Relaxed point defects in Ca4Sb2Te (I-42d)

Each is one defect in a periodic cell, named by the atoms that it adds and removes. Nearby atoms may have rearranged, and its site needn't be the most stable one. Unless it was free, the lattice is the bulk crystal's, which may come from another functional.

Sb in place of one Te atom (Ca64Sb33Te15, charge -1), relaxed in r2SCAN+rVV10:
112
Lattice="9.4394 9.4394 -9.4342 9.4394 9.4394 9.4342 9.4394 -9.4394 -9.4342" pbc="T T T"
Ca 18.183 1.619 -16.023
Sb 16.495 -1.25 -15.302
Ca 14.875 1.635 -14.698
Te 14.162 4.716 -14.147
Ca 20.528 4.009 -13.613
Sb 17.644 2.355 -12.986
Ca 17.234 -0.712 -12.33
Te 14.153 0 -11.78
Ca 13.447 -3.075 -11.251
Ca 14.872 3.074 -11.256
Ca 13.444 6.359 -11.252
Ca 22.888 6.368 -11.252
Sb 11.817 -5.93 -10.621
Sb 11.8 3.482 -10.614
Sb 21.238 3.48 -10.611
Sb 16.523 5.959 -10.616
Ca 10.147 -3.092 -9.977
Ca 18.166 3.077 -9.99
Ca 10.131 6.425 -9.987
Ca 19.593 6.365 -9.976
Te 9.439 0 -9.429
Te 18.879 9.439 -9.432
Ca 15.801 -0.711 -8.885
Ca 12.515 0.713 -8.894
Ca 15.784 8.735 -8.894
Ca 25.299 8.753 -8.885
Sb 12.921 -2.356 -8.251
Sb 15.398 2.359 -8.257
Sb 22.357 7.075 -8.254
Sb 12.95 7.058 -8.247
Ca 12.525 -5.434 -7.622
Ca 12.51 4.007 -7.618
Ca 21.953 4.005 -7.617
Ca 15.804 5.431 -7.62
Te 9.443 -4.719 -7.073
Te 9.434 4.718 -7.073
Te 18.879 4.725 -7.093
Ca 10.135 7.819 -6.588
Ca 10.153 -1.648 -6.536
Ca 8.726 1.647 -6.536
Ca 18.169 1.646 -6.544
Ca 19.589 7.794 -6.543
Ca 18.168 11.084 -6.543
Sb 7.082 -1.238 -5.895
Sb 16.523 -1.235 -5.885
Sb 11.798 1.238 -5.895
Sb 16.522 8.205 -5.896
Sb 11.823 10.69 -5.867
Sb 21.234 10.673 -5.895
Ca 13.449 -1.638 -5.256
Ca 5.43 1.638 -5.256
Ca 14.874 1.646 -5.26
Ca 13.443 7.804 -5.263
Ca 22.873 7.79 -5.258
Ca 14.884 11.088 -5.258
Te 14.164 -4.711 -4.722
Te 14.155 4.722 -4.713
Ca 7.8 -4.011 -4.181
Ca 11.078 4.01 -4.182
Ca 20.513 4.005 -4.178
Ca 7.789 5.43 -4.178
Ca 17.235 5.442 -4.183
Ca 20.522 13.436 -4.184
Sb 17.63 2.383 -3.567
Sb 10.674 7.084 -3.552
Sb 10.678 -2.358 -3.536
Sb 8.2 2.358 -3.536
Sb 20.113 7.082 -3.539
Sb 17.644 11.795 -3.539
Ca 7.794 -0.713 -2.899
Ca 17.259 -0.695 -2.852
Ca 11.084 0.713 -2.899
Ca 17.235 8.727 -2.896
Ca 11.083 10.151 -2.895
Ca 20.521 10.151 -2.896
Te 4.723 -0.002 -2.358
Te 14.155 0.002 -2.358
Te 14.163 9.438 -2.346
Ca 5.43 3.071 -1.817
Ca 14.874 3.079 -1.817
Ca 13.445 6.364 -1.822
Ca 14.871 12.512 -1.817
Sb 11.794 3.48 -1.182
Sb 7.08 5.959 -1.177
Sb 16.517 5.958 -1.179
Sb 16.5 15.369 -1.186
Ca 18.187 3.016 -0.552
Ca 10.151 6.363 -0.556
Ca 8.725 3.074 -0.542
Ca 18.171 12.532 -0.542
Sb 0.001 0 -0.002
Te 9.439 9.439 0.001
Ca 12.534 0.704 0.542
Ca 15.803 8.726 0.539
Ca 12.517 10.149 0.55
Ca 3.021 0.686 0.552
Sb 5.961 2.364 1.181
Sb 15.368 2.381 1.188
Sb 12.919 7.079 1.178
Sb 15.396 11.795 1.183
Ca 12.513 4.008 1.814
Ca 6.364 5.435 1.817
Ca 15.807 5.432 1.817
Ca 15.792 14.874 1.813
Te 9.437 4.714 2.341
Ca 10.149 7.793 2.89
Sb 11.794 10.675 3.55
Ca 13.445 7.793 4.175
Te 14.153 14.151 4.713
Ca 7.805 5.434 5.258
Sb 10.688 7.056 5.866
Ca 11.059 10.135 6.583
